Relaxed structures from a DFT study of these cases:
- Ag (Fm-3m)
- pseudomorphic Ag on bare ZrN(100)

They can include metastable forms and reference structures, such as a clean host or a free molecule. Learned potentials proposed many of the starting structures, and made any amorphous part.

A clean slab (8 N and 8 Zr atoms), relaxed in r2SCAN+rVV10 with the first 4 atoms held:
16
Lattice="2.693 -1.7953 0 1.7953 2.693 0 0 0 38.1" pbc="T T F"
Zr 0 0 2
N 2.244 0.449 2
N 0 0 4.289
Zr 2.244 0.449 4.289
Zr 0 0 6.583
N 2.244 0.449 6.59
N 0 0 8.841
Zr 2.244 0.449 8.891
Zr 0 0 11.13
N 2.244 0.449 11.193
N 0 0 13.415
Zr 2.244 0.449 13.47
Zr 0 0 15.718
N 2.244 0.449 15.752
Zr 2.244 0.449 17.905
N 0 0 18.078

Whole layers (1 Ag, 8 N and 8 Zr atoms), relaxed in r2SCAN+rVV10 with the first 4 atoms held:
17
Lattice="2.693 -1.7953 0 1.7953 2.693 0 0 0 38.1" pbc="T T F"
Zr 0 0 2
N 2.244 0.449 2
N 0 0 4.289
Zr 2.244 0.449 4.289
Zr 0 0 6.588
N 2.244 0.449 6.583
N 0 0 8.854
Zr 2.244 0.449 8.878
Zr 0 0 11.138
N 2.244 0.449 11.187
N 0 0 13.406
Zr 2.244 0.449 13.473
Zr 0 0 15.723
N 2.244 0.449 15.819
N 0 0 17.965
Zr 2.244 0.449 18.038
Ag 2.244 0.449 20.914

Whole layers (1 Ag, 8 N and 8 Zr atoms), relaxed in r2SCAN+rVV10 with the first 4 atoms held:
17
Lattice="2.693 -1.7953 0 1.7953 2.693 0 0 0 38.1" pbc="T T F"
Zr 0 0 2
N 2.244 0.449 2
N 0 0 4.289
Zr 2.244 0.449 4.289
Zr 0 0 6.587
N 2.244 0.449 6.583
N 0 0 8.854
Zr 2.244 0.449 8.879
Zr 0 0 11.139
N 2.244 0.449 11.185
N 0 0 13.409
Zr 2.244 0.449 13.469
Zr 0 0 15.727
N 2.244 0.449 15.821
N 0 0 17.95
Zr 2.244 0.449 18.055
Ag 1.347 -0.898 20.663

A clean slab (8 N and 8 Zr atoms), relaxed in PBEsol with the first 4 atoms held:
16
Lattice="2.693 -1.7953 0 1.7953 2.693 0 0 0 38.1" pbc="T T F"
Zr 0 0 2
N 2.244 0.449 2
N 0 0 4.289
Zr 2.244 0.449 4.289
Zr 0 0 6.563
N 2.244 0.449 6.564
N 0 0 8.809
Zr 2.244 0.449 8.845
Zr 0 0 11.079
N 2.244 0.449 11.127
N 0 0 13.344
Zr 2.244 0.449 13.388
Zr 0 0 15.623
N 2.244 0.449 15.657
Zr 2.244 0.449 17.794
N 0 0 17.964

Whole layers (1 Ag, 8 N and 8 Zr atoms), relaxed in PBEsol with the first 4 atoms held:
17
Lattice="2.693 -1.7953 0 1.7953 2.693 0 0 0 38.1" pbc="T T F"
Zr 0 0 2
N 2.244 0.449 2
N 0 0 4.289
Zr 2.244 0.449 4.289
Zr 0 0 6.565
N 2.244 0.449 6.561
N 0 0 8.815
Zr 2.244 0.449 8.84
Zr 0 0 11.085
N 2.244 0.449 11.122
N 0 0 13.343
Zr 2.244 0.449 13.384
Zr 0 0 15.63
N 2.244 0.449 15.714
N 0 0 17.84
Zr 2.244 0.449 17.931
Ag 0 0 20.244

A clean slab (8 N and 8 Zr atoms), relaxed in rev-vdW-DF2 with the first 4 atoms held:
16
Lattice="2.693 -1.7953 0 1.7953 2.693 0 0 0 38.1" pbc="T T F"
Zr 0 0 2
N 2.244 0.449 2
N 0 0 4.289
Zr 2.244 0.449 4.289
Zr 0 0 6.583
N 2.244 0.449 6.59
N 0 0 8.848
Zr 2.244 0.449 8.89
Zr 0 0 11.137
N 2.244 0.449 11.191
N 0 0 13.422
Zr 2.244 0.449 13.47
Zr 0 0 15.721
N 2.244 0.449 15.758
Zr 2.244 0.449 17.914
N 0 0 18.081

Whole layers (1 Ag, 8 N and 8 Zr atoms), relaxed in rev-vdW-DF2 with the first 4 atoms held:
17
Lattice="2.693 -1.7953 0 1.7953 2.693 0 0 0 38.1" pbc="T T F"
Zr 0 0 2
N 2.244 0.449 2
N 0 0 4.289
Zr 2.244 0.449 4.289
Zr 0 0 6.587
N 2.244 0.449 6.586
N 0 0 8.855
Zr 2.244 0.449 8.883
Zr 0 0 11.144
N 2.244 0.449 11.186
N 0 0 13.419
Zr 2.244 0.449 13.467
Zr 0 0 15.729
N 2.244 0.449 15.818
N 0 0 17.955
Zr 2.244 0.449 18.056
Ag 0 0 20.462

A clean slab (8 N and 8 Zr atoms), relaxed in RPBE with the first 4 atoms held:
16
Lattice="2.693 -1.7953 0 1.7953 2.693 0 0 0 38.1" pbc="T T F"
Zr 0 0 2
N 2.244 0.449 2
N 0 0 4.289
Zr 2.244 0.449 4.289
Zr 0 0 6.614
N 2.244 0.449 6.625
N 0 0 8.902
Zr 2.244 0.449 8.955
Zr 0 0 11.219
N 2.244 0.449 11.285
N 0 0 13.537
Zr 2.244 0.449 13.591
Zr 0 0 15.869
N 2.244 0.449 15.896
Zr 2.244 0.449 18.074
N 0 0 18.272

Whole layers (1 Ag, 8 N and 8 Zr atoms), relaxed in RPBE with the first 4 atoms held:
17
Lattice="2.693 -1.7953 0 1.7953 2.693 0 0 0 38.1" pbc="T T F"
Zr 0 0 2
N 2.244 0.449 2
N 0 0 4.289
Zr 2.244 0.449 4.289
Zr 0 0 6.619
N 2.244 0.449 6.621
N 0 0 8.911
Zr 2.244 0.449 8.946
Zr 0 0 11.227
N 2.244 0.449 11.28
N 0 0 13.531
Zr 2.244 0.449 13.59
Zr 0 0 15.878
N 2.244 0.449 15.967
N 0 0 18.131
Zr 2.244 0.449 18.221
Ag 0 0 20.795

Whole layers (1 Ag, 8 N and 8 Zr atoms), relaxed in r2SCAN+rVV10 with the first 4 atoms held:
17
Lattice="2.693 -1.7953 0 1.7953 2.693 0 0 0 38.1" pbc="T T F"
Zr 0 0 2
N 2.244 0.449 2
N 0 0 4.289
Zr 2.244 0.449 4.289
Zr 0 0 6.588
N 2.244 0.449 6.584
N 0 0 8.854
Zr 2.244 0.449 8.879
Zr 0 0 11.139
N 2.244 0.449 11.187
N 0 0 13.408
Zr 2.244 0.449 13.471
Zr 0 0 15.723
N 2.244 0.449 15.828
N 0 0 17.937
Zr 2.244 0.449 18.067
Ag 0 0 20.436

Whole layers (2 Ag, 8 N and 8 Zr atoms), relaxed in r2SCAN+rVV10 with the first 4 atoms held:
18
Lattice="2.693 -1.7953 0 1.7953 2.693 0 0 0 38.1" pbc="T T F"
Zr 0 0 2
N 2.244 0.449 2
N 0 0 4.289
Zr 2.244 0.449 4.289
Zr 0.001 0.001 6.582
N 2.245 0.45 6.587
N 0.002 0.003 8.848
Zr 2.246 0.451 8.884
Zr 0.003 0.004 11.137
N 2.247 0.453 11.184
N 0.004 0.005 13.416
Zr 2.248 0.454 13.462
Zr 0.004 0.007 15.724
N 2.249 0.456 15.795
N 0.005 0.007 17.977
Zr 2.25 0.457 18.02
Ag 1.36 -0.877 20.721
Ag 0.911 1.367 22.283

Whole layers (2 Ag, 8 N and 8 Zr atoms), relaxed in PBEsol with the first 4 atoms held:
18
Lattice="2.693 -1.7953 0 1.7953 2.693 0 0 0 38.1" pbc="T T F"
Zr 0 0 2
N 2.244 0.449 2
N 0 0 4.289
Zr 2.244 0.449 4.289
Zr 0 0 6.557
N 2.244 0.449 6.566
N 0 0 8.812
Zr 2.244 0.449 8.84
Zr 0 0 11.088
N 2.244 0.449 11.108
N 0 0 13.354
Zr 2.244 0.449 13.362
Zr 0 0 15.614
N 2.244 0.449 15.682
N 0 0 17.853
Zr 2.244 0.449 17.878
Ag 0 0 20.108
Ag 2.244 0.449 21.591

Whole layers (2 Ag, 8 N and 8 Zr atoms), relaxed in rev-vdW-DF2 with the first 4 atoms held:
18
Lattice="2.693 -1.7953 0 1.7953 2.693 0 0 0 38.1" pbc="T T F"
Zr 0 0 2
N 2.244 0.449 2
N 0 0 4.289
Zr 2.244 0.449 4.289
Zr 0 0 6.579
N 2.244 0.449 6.59
N 0 0 8.852
Zr 2.244 0.449 8.883
Zr 0 0 11.148
N 2.244 0.449 11.172
N 0 0 13.431
Zr 2.244 0.449 13.446
Zr 0 0 15.718
N 2.244 0.449 15.786
N 0 0 17.972
Zr 2.244 0.449 18.011
Ag 0 0 20.321
Ag 2.244 0.449 21.896

Whole layers (2 Ag, 8 N and 8 Zr atoms), relaxed in RPBE with the first 4 atoms held:
18
Lattice="2.693 -1.7953 0 1.7953 2.693 0 0 0 38.1" pbc="T T F"
Zr 0 0 2
N 2.244 0.449 2
N 0 0 4.289
Zr 2.244 0.449 4.289
Zr 0 0 6.61
N 2.244 0.449 6.625
N 0 0 8.908
Zr 2.244 0.449 8.948
Zr 0 0 11.23
N 2.244 0.449 11.268
N 0 0 13.544
Zr 2.244 0.449 13.57
Zr 0 0 15.869
N 2.244 0.449 15.934
N 0 0 18.159
Zr 2.244 0.449 18.184
Ag 0 0 20.68
Ag 2.244 0.449 22.396

Whole layers (2 Ag, 8 N and 8 Zr atoms), relaxed in r2SCAN+rVV10 with the first 4 atoms held:
18
Lattice="2.693 -1.7953 0 1.7953 2.693 0 0 0 38.1" pbc="T T F"
Zr 0 0 2
N 2.244 0.449 2
N 0 0 4.289
Zr 2.244 0.449 4.289
Zr 0 0 6.578
N 2.244 0.449 6.59
N 0 0 8.85
Zr 2.244 0.449 8.881
Zr 0 0 11.144
N 2.244 0.449 11.169
N 0 0 13.423
Zr 2.244 0.449 13.442
Zr 0 0 15.708
N 2.244 0.449 15.787
N 0 0 17.956
Zr 2.244 0.449 18.008
Ag 0 0 20.297
Ag 2.244 0.449 21.815

Whole layers (3 Ag, 8 N and 8 Zr atoms), relaxed in PBEsol with the first 4 atoms held:
19
Lattice="2.693 -1.7953 0 1.7953 2.693 0 0 0 38.1" pbc="T T F"
Zr 0 0 2
N 2.244 0.449 2
N 0 0 4.289
Zr 2.244 0.449 4.289
Zr 0 0 6.562
N 2.244 0.449 6.563
N 0 0 8.816
Zr 2.244 0.449 8.84
Zr 0 0 11.091
N 2.244 0.449 11.11
N 0 0 13.355
Zr 2.244 0.449 13.366
Zr 0 0 15.621
N 2.244 0.449 15.696
N 0.001 0 17.844
Zr 2.245 0.449 17.913
Ag 0.001 0.001 20.134
Ag 2.245 0.449 21.711
Ag 0.001 0 23.286

Whole layers (3 Ag, 8 N and 8 Zr atoms), relaxed in rev-vdW-DF2 with the first 4 atoms held:
19
Lattice="2.693 -1.7953 0 1.7953 2.693 0 0 0 38.1" pbc="T T F"
Zr 0 0 2
N 2.244 0.449 2
N 0 0 4.289
Zr 2.244 0.449 4.289
Zr 0 0 6.584
N 2.244 0.449 6.588
N 0 0 8.857
Zr 2.244 0.449 8.883
N 2.244 0.449 11.174
Zr 1.795 2.693 11.151
N 1.795 2.693 13.433
Zr 2.244 0.449 13.45
Zr 1.795 2.693 15.721
N 2.244 0.448 15.8
N 0 0 17.965
Zr 2.244 0.449 18.036
Ag 4.488 0.898 20.32
Ag 2.244 0.449 21.962
Ag 4.488 0.897 23.621

Whole layers (3 Ag, 8 N and 8 Zr atoms), relaxed in RPBE with the first 4 atoms held:
19
Lattice="2.693 -1.7953 0 1.7953 2.693 0 0 0 38.1" pbc="T T F"
Zr 0 0 2
N 2.244 0.449 2
N 0 0 4.289
Zr 2.244 0.449 4.289
Zr 0 0 6.615
N 2.244 0.449 6.624
N 0 0 8.91
Zr 2.244 0.449 8.948
Zr 0 0 11.231
N 2.244 0.449 11.271
N 0 0 13.544
Zr 2.244 0.449 13.572
Zr 0 0 15.867
N 2.244 0.449 15.942
N 0 0 18.152
Zr 2.244 0.449 18.189
Ag 0.001 0 20.618
Ag 2.245 0.449 22.386
Ag 0.001 0 24.165

Whole layers (3 Ag, 8 N and 8 Zr atoms), relaxed in r2SCAN+rVV10 with the first 4 atoms held:
19
Lattice="2.693 -1.7953 0 1.7953 2.693 0 0 0 38.1" pbc="T T F"
Zr 0 0 2
N 2.244 0.449 2
N 0 0 4.289
Zr 2.244 0.449 4.289
Zr 0.001 0.001 6.584
N 2.245 0.449 6.586
N 0.001 0.001 8.855
Zr 2.246 0.45 8.879
Zr 0.002 0.002 11.147
N 2.246 0.451 11.17
N 0.003 0.003 13.423
Zr 2.247 0.452 13.447
Zr 0.004 0.004 15.711
N 2.248 0.453 15.803
N 0.004 0.004 17.945
Zr 2.248 0.453 18.042
Ag 0.007 0.008 20.299
Ag 2.252 0.458 21.892
Ag 0.008 0.009 23.506
